Relaxed structures from a DFT study of CH3CH(CH3)NCHCNC(CH2)CH2 adsorbed on Ni(111)

They can include metastable forms and reference structures, such as a clean host or a free molecule. Learned potentials proposed many of the starting structures, and made any amorphous part.

A slab (C8H12N2Ni100, net moment 61.5 μB), relaxed in rev-vdW-DF2 with the first 50 atoms held:
122
Lattice="12.3637 0 0 -6.1818 10.7072 0 0 0 22.5" pbc="T T F"
Ni 0 0 6
Ni 2.473 0 6
Ni 4.946 0 6
Ni 7.418 0 6
Ni 9.891 0 6
Ni -1.236 2.141 6
Ni 1.236 2.141 6
Ni 3.709 2.141 6
Ni 6.182 2.141 6
Ni 8.655 2.141 6
Ni -2.473 4.283 6
Ni 0 4.283 6
Ni 2.473 4.283 6
Ni 4.946 4.283 6
Ni 7.418 4.283 6
Ni -3.709 6.424 6
Ni -1.236 6.424 6
Ni 1.236 6.424 6
Ni 3.709 6.424 6
Ni 6.182 6.424 6
Ni -4.946 8.566 6
Ni -2.473 8.566 6
Ni 0 8.566 6
Ni 2.473 8.566 6
Ni 4.946 8.566 6
Ni 0 1.428 8.019
Ni 2.473 1.428 8.019
Ni 4.946 1.428 8.019
Ni 7.418 1.428 8.019
Ni 9.891 1.428 8.019
Ni -1.236 3.569 8.019
Ni 1.236 3.569 8.019
Ni 3.709 3.569 8.019
Ni 6.182 3.569 8.019
Ni 8.655 3.569 8.019
Ni -2.473 5.71 8.019
Ni 0 5.71 8.019
Ni 2.473 5.71 8.019
Ni 4.946 5.71 8.019
Ni 7.418 5.71 8.019
Ni -3.709 7.852 8.019
Ni -1.236 7.852 8.019
Ni 1.236 7.852 8.019
Ni 3.709 7.852 8.019
Ni 6.182 7.852 8.019
Ni -4.946 9.993 8.019
Ni -2.473 9.993 8.019
Ni 0 9.993 8.019
Ni 2.473 9.993 8.019
Ni 4.946 9.993 8.019
Ni 1.236 0.706 10.03
Ni 3.713 0.711 10.029
Ni 8.655 0.704 10.019
Ni 11.127 0.705 10.028
Ni 0.001 2.854 10.027
Ni 2.473 2.853 10.024
Ni 4.943 2.855 10.033
Ni 7.412 2.856 10.041
Ni 9.893 2.856 10.023
Ni -1.239 5.003 10.025
Ni 1.23 5.005 10.021
Ni 3.696 5.003 10.014
Ni 6.181 4.988 10.031
Ni -2.475 7.141 10.028
Ni 4.945 7.133 10.05
Ni 7.411 7.132 10.033
Ni -0.002 7.15 10.022
Ni -3.712 9.274 10.031
Ni -1.229 9.292 10.033
Ni 6.172 9.266 10.043
Ni 6.184 0.744 10.071
Ni 8.641 4.99 10.055
Ni 2.479 7.147 10.055
Ni 1.251 9.278 10.05
Ni 3.712 9.255 10.064
Ni 0.013 0.006 12.023
Ni 4.951 0.023 12.04
Ni 7.415 0.012 12.025
Ni 9.895 0.012 12.008
Ni -1.224 2.137 12.029
Ni 1.221 2.125 12.03
Ni 3.671 2.111 12.017
Ni 8.705 2.109 11.996
Ni 2.394 4.247 12.006
Ni -2.434 4.285 12.024
Ni -0.018 4.275 12.028
Ni 4.832 4.26 12.025
Ni -3.67 6.435 12.026
Ni -1.237 6.433 12.028
Ni 1.184 6.417 12.008
Ni -4.918 8.562 12.023
Ni -2.459 8.579 12.031
Ni -0.006 8.581 12.026
Ni -3.707 10.699 12.032
Ni 7.52 4.261 12.101
Ni 3.635 6.383 12.063
Ni 6.267 6.383 12.06
Ni 4.996 8.585 12.136
Ni 6.179 2.214 12.182
Ni 2.457 8.575 12.184
C 5.295 5.62 13.495
N 6.629 3.52 13.64
C 5.482 4.264 13.96
N 4.18 6.308 13.952
C 4.14 7.691 14.034
C 2.809 8.291 14.12
C 5.325 8.511 14.112
H 8.168 2.3 14.312
H 6.252 8.013 14.412
H 2.037 7.61 14.497
H 5.194 9.506 14.547
H 2.779 9.284 14.585
C 7.346 2.873 14.787
H 4.842 3.901 14.776
H 6.034 1.141 14.889
H 8.598 4.626 15.074
C 6.474 1.891 15.565
C 7.96 3.957 15.671
H 5.662 2.395 16.11
H 7.175 4.562 16.152
H 7.094 1.367 16.307
H 8.573 3.495 16.458

A slab (C8H12N2Ni100, net moment 61.5 μB), relaxed in rev-vdW-DF2 with the first 50 atoms held:
122
Lattice="12.3637 0 0 -6.1818 10.7072 0 0 0 22.5" pbc="T T F"
Ni 0 0 6
Ni 2.473 0 6
Ni 4.946 0 6
Ni 7.418 0 6
Ni 9.891 0 6
Ni -1.236 2.141 6
Ni 1.236 2.141 6
Ni 3.709 2.141 6
Ni 6.182 2.141 6
Ni 8.655 2.141 6
Ni -2.473 4.283 6
Ni 0 4.283 6
Ni 2.473 4.283 6
Ni 4.946 4.283 6
Ni 7.418 4.283 6
Ni -3.709 6.424 6
Ni -1.236 6.424 6
Ni 1.236 6.424 6
Ni 3.709 6.424 6
Ni 6.182 6.424 6
Ni -4.946 8.566 6
Ni -2.473 8.566 6
Ni 0 8.566 6
Ni 2.473 8.566 6
Ni 4.946 8.566 6
Ni 0 1.428 8.019
Ni 2.473 1.428 8.019
Ni 4.946 1.428 8.019
Ni 7.418 1.428 8.019
Ni 9.891 1.428 8.019
Ni -1.236 3.569 8.019
Ni 1.236 3.569 8.019
Ni 3.709 3.569 8.019
Ni 6.182 3.569 8.019
Ni 8.655 3.569 8.019
Ni -2.473 5.71 8.019
Ni 0 5.71 8.019
Ni 2.473 5.71 8.019
Ni 4.946 5.71 8.019
Ni 7.418 5.71 8.019
Ni -3.709 7.852 8.019
Ni -1.236 7.852 8.019
Ni 1.236 7.852 8.019
Ni 3.709 7.852 8.019
Ni 6.182 7.852 8.019
Ni -4.946 9.993 8.019
Ni -2.473 9.993 8.019
Ni 0 9.993 8.019
Ni 2.473 9.993 8.019
Ni 4.946 9.993 8.019
Ni 1.224 0.711 10.022
Ni 3.698 0.716 10.019
Ni 6.185 0.713 10.024
Ni 8.659 0.712 10.03
Ni 11.119 0.701 10.034
Ni -0.003 2.858 10.028
Ni 2.466 2.857 10.026
Ni 4.947 2.852 10.025
Ni 7.425 2.858 10.029
Ni 9.895 2.861 10.031
Ni -1.233 5.006 10.033
Ni 3.709 4.996 10.023
Ni 6.19 4.999 10.023
Ni 8.662 5.012 10.042
Ni -2.467 7.14 10.048
Ni 0.01 7.142 10.033
Ni 4.953 7.142 10.017
Ni -1.25 9.288 10.007
Ni 1.24 9.281 10.036
Ni 6.189 9.268 10.048
Ni 1.236 5.018 10.063
Ni 2.468 7.145 10.055
Ni 7.442 7.149 10.058
Ni -3.715 9.271 10.053
Ni 3.681 9.262 10.075
Ni 2.452 0.048 12.007
Ni 7.428 0.044 12.019
Ni 4.936 0.085 12.002
Ni 1.229 2.137 12.028
Ni 8.664 2.142 12.032
Ni 11.124 2.123 12.031
Ni 3.707 2.16 12.028
Ni 6.19 2.159 12.029
Ni 0.013 4.246 12.029
Ni 2.491 4.247 12.025
Ni -2.454 4.259 12.023
Ni 4.961 4.268 12.02
Ni 7.422 4.265 12.022
Ni 3.764 6.391 12.001
Ni 6.182 6.409 11.993
Ni 4.935 8.567 12.017
Ni -0.037 8.678 12.009
Ni 3.692 10.691 12.043
Ni 6.167 10.706 12.025
Ni -1.157 6.369 12.059
Ni 1.314 6.353 12.142
Ni 8.664 6.37 12.135
Ni -2.477 8.651 12.053
Ni 2.411 8.528 12.23
Ni 7.399 8.572 12.18
C -1.005 7.603 13.483
N 1.494 7.509 13.7
N -2.162 8.215 13.942
C 0.258 8.157 13.921
C -3.374 7.547 14.028
C -3.477 6.112 14.111
C -4.566 8.391 14.117
H 3.91 6.149 14.193
H -2.578 5.565 14.409
H 7.962 5.719 14.546
H 4.181 7.908 14.477
H -4.37 9.4 14.499
H 6.928 7.912 14.583
H 0.238 8.913 14.721
C 3.68 7.006 14.865
H 1.69 5.094 15.009
C 2.185 7.207 14.995
C 1.513 5.987 15.631
H 2.01 8.089 15.642
H 0.427 6.131 15.721
H 4.112 6.76 15.847
H 1.927 5.806 16.634

A slab (C8H12N2Ni100, net moment 61.9 μB), relaxed in rev-vdW-DF2 with the first 50 atoms held:
122
Lattice="12.3637 0 0 -6.1818 10.7072 0 0 0 22.5" pbc="T T F"
Ni 0 0 6
Ni 2.473 0 6
Ni 4.946 0 6
Ni 7.418 0 6
Ni 9.891 0 6
Ni -1.236 2.141 6
Ni 1.236 2.141 6
Ni 3.709 2.141 6
Ni 6.182 2.141 6
Ni 8.655 2.141 6
Ni -2.473 4.283 6
Ni 0 4.283 6
Ni 2.473 4.283 6
Ni 4.946 4.283 6
Ni 7.418 4.283 6
Ni -3.709 6.424 6
Ni -1.236 6.424 6
Ni 1.236 6.424 6
Ni 3.709 6.424 6
Ni 6.182 6.424 6
Ni -4.946 8.566 6
Ni -2.473 8.566 6
Ni 0 8.566 6
Ni 2.473 8.566 6
Ni 4.946 8.566 6
Ni 0 1.428 8.019
Ni 2.473 1.428 8.019
Ni 4.946 1.428 8.019
Ni 7.418 1.428 8.019
Ni 9.891 1.428 8.019
Ni -1.236 3.569 8.019
Ni 1.236 3.569 8.019
Ni 3.709 3.569 8.019
Ni 6.182 3.569 8.019
Ni 8.655 3.569 8.019
Ni -2.473 5.71 8.019
Ni 0 5.71 8.019
Ni 2.473 5.71 8.019
Ni 4.946 5.71 8.019
Ni 7.418 5.71 8.019
Ni -3.709 7.852 8.019
Ni -1.236 7.852 8.019
Ni 1.236 7.852 8.019
Ni 3.709 7.852 8.019
Ni 6.182 7.852 8.019
Ni -4.946 9.993 8.019
Ni -2.473 9.993 8.019
Ni 0 9.993 8.019
Ni 2.473 9.993 8.019
Ni 4.946 9.993 8.019
Ni 1.236 0.717 10.03
Ni 3.708 0.721 10.029
Ni 6.178 0.717 10.028
Ni 8.656 0.713 10.029
Ni 11.131 0.717 10.03
Ni 0.001 2.869 10.04
Ni 2.47 2.861 10.027
Ni 7.417 2.855 10.025
Ni 9.895 2.859 10.026
Ni 1.228 5.002 10.044
Ni 3.708 4.997 10.046
Ni 6.17 4.993 10.039
Ni 8.659 5.003 10.017
Ni -2.456 7.134 10.043
Ni 2.473 7.136 10.041
Ni 4.927 7.132 10.043
Ni 7.415 7.135 10.029
Ni -3.708 9.278 10.027
Ni -1.239 9.281 10.023
Ni 1.233 9.278 10.026
Ni 3.712 9.28 10.025
Ni 6.183 9.275 10.029
Ni 4.943 2.878 10.064
Ni -1.222 5.009 10.055
Ni 0.002 7.13 10.058
Ni 4.938 0.007 12.029
Ni 7.417 0.016 12.03
Ni 9.893 0.012 12.031
Ni 1.236 2.113 12.019
Ni 3.706 2.117 12.026
Ni 6.193 2.124 12.025
Ni 8.653 2.135 12.029
Ni 11.115 2.118 12.023
Ni 2.484 4.228 12.038
Ni 7.45 4.276 12.001
Ni 9.862 4.273 12.001
Ni -3.712 6.434 12.014
Ni 6.2 6.447 12.011
Ni -4.947 8.573 12.028
Ni -2.482 8.575 12.021
Ni -0.015 8.618 12.011
Ni 2.485 8.629 12.015
Ni 4.949 8.589 12.023
Ni -3.712 10.701 12.029
Ni 6.181 10.701 12.032
Ni -0.032 4.223 12.129
Ni 1.233 6.514 12.078
Ni 3.694 6.459 12.127
Ni 4.998 4.254 12.156
Ni -1.266 6.436 12.166
C 2.54 5.406 13.509
N 4.895 4.979 13.902
C 0.18 5.4 14.036
N 1.405 6.045 13.974
C 0.068 3.964 14.112
C -0.996 6.26 14.12
C 3.781 5.656 14.208
H 6.904 4.667 14.284
H 0.955 3.413 14.434
H -0.871 3.576 14.52
H -0.79 7.265 14.507
H -1.885 5.794 14.559
H 6.416 7.093 14.79
C 6.014 4.954 14.879
H 3.752 6.298 15.099
H 5.572 2.879 15.361
C 6.304 6.297 15.544
C 5.74 3.832 15.884
H 7.249 6.223 16.102
H 5.522 6.593 16.259
H 4.85 4.063 16.489
H 6.601 3.717 16.559

A slab (C8H12N2Ni100, net moment 61.6 μB), relaxed in rev-vdW-DF2 with the first 50 atoms held:
122
Lattice="12.3637 0 0 -6.1818 10.7072 0 0 0 22.5" pbc="T T F"
Ni 0 0 6
Ni 2.473 0 6
Ni 4.946 0 6
Ni 7.418 0 6
Ni 9.891 0 6
Ni -1.236 2.141 6
Ni 1.236 2.141 6
Ni 3.709 2.141 6
Ni 6.182 2.141 6
Ni 8.655 2.141 6
Ni -2.473 4.283 6
Ni 0 4.283 6
Ni 2.473 4.283 6
Ni 4.946 4.283 6
Ni 7.418 4.283 6
Ni -3.709 6.424 6
Ni -1.236 6.424 6
Ni 1.236 6.424 6
Ni 3.709 6.424 6
Ni 6.182 6.424 6
Ni -4.946 8.566 6
Ni -2.473 8.566 6
Ni 0 8.566 6
Ni 2.473 8.566 6
Ni 4.946 8.566 6
Ni 0 1.428 8.019
Ni 2.473 1.428 8.019
Ni 4.946 1.428 8.019
Ni 7.418 1.428 8.019
Ni 9.891 1.428 8.019
Ni -1.236 3.569 8.019
Ni 1.236 3.569 8.019
Ni 3.709 3.569 8.019
Ni 6.182 3.569 8.019
Ni 8.655 3.569 8.019
Ni -2.473 5.71 8.019
Ni 0 5.71 8.019
Ni 2.473 5.71 8.019
Ni 4.946 5.71 8.019
Ni 7.418 5.71 8.019
Ni -3.709 7.852 8.019
Ni -1.236 7.852 8.019
Ni 1.236 7.852 8.019
Ni 3.709 7.852 8.019
Ni 6.182 7.852 8.019
Ni -4.946 9.993 8.019
Ni -2.473 9.993 8.019
Ni 0 9.993 8.019
Ni 2.473 9.993 8.019
Ni 4.946 9.993 8.019
Ni 1.231 0.714 10.021
Ni 3.706 0.71 10.025
Ni 6.185 0.712 10.026
Ni 8.653 0.708 10.032
Ni 11.125 0.71 10.028
Ni -0.002 2.86 10.027
Ni 2.469 2.858 10.028
Ni 4.948 2.853 10.028
Ni 7.422 2.857 10.03
Ni 9.89 2.857 10.031
Ni -1.238 5.001 10.023
Ni 3.709 4.998 10.025
Ni 6.187 5 10.024
Ni 8.656 5.012 10.041
Ni -2.482 7.144 10.037
Ni 4.948 7.142 10.018
Ni -1.239 9.279 10.026
Ni 1.221 9.27 10.046
Ni 3.705 9.275 10.026
Ni 6.195 9.273 10.044
Ni 1.235 5.02 10.067
Ni 0.01 7.138 10.051
Ni 2.456 7.13 10.059
Ni 7.434 7.149 10.059
Ni -3.715 9.273 10.05
Ni 7.412 0 12.031
Ni 9.884 0.002 12.03
Ni 12.352 0.007 12.022
Ni 2.454 0.052 12.009
Ni 4.96 0.051 12.014
Ni 1.226 2.146 12.025
Ni 6.186 2.147 12.031
Ni 8.651 2.13 12.033
Ni 11.121 2.133 12.03
Ni 3.711 2.151 12.026
Ni -0.006 4.256 12.017
Ni 2.489 4.261 12.021
Ni 4.95 4.274 12.023
Ni 7.409 4.26 12.023
Ni 9.893 4.258 12.018
Ni -1.204 6.39 12.018
Ni 3.733 6.42 12.01
Ni 6.157 6.412 12
Ni 2.474 8.583 12.014
Ni 4.937 8.575 12.013
Ni 8.636 6.366 12.136
Ni -0.037 8.557 12.117
Ni -2.481 8.663 12.055
Ni 7.39 8.574 12.169
Ni 1.299 6.396 12.263
C -1.075 7.561 13.523
N -2.247 8.206 13.913
C -3.459 7.546 14.037
C 8.807 6.11 14.122
C -4.647 8.393 14.117
N 1.052 6.626 14.153
H 3.87 6.637 14.277
H 2.669 4.378 14.382
H -2.659 5.562 14.42
C -0.051 7.262 14.485
H -4.451 9.404 14.495
H 7.882 5.714 14.552
H 6.84 7.919 14.574
H 3.162 8.062 15.09
C 3.297 6.972 15.165
H 1.17 4.208 15.337
C 2.139 4.727 15.289
C 1.96 6.243 15.253
H -0.227 7.536 15.539
H 3.904 6.746 16.055
H 2.744 4.439 16.161
H 1.463 6.554 16.191
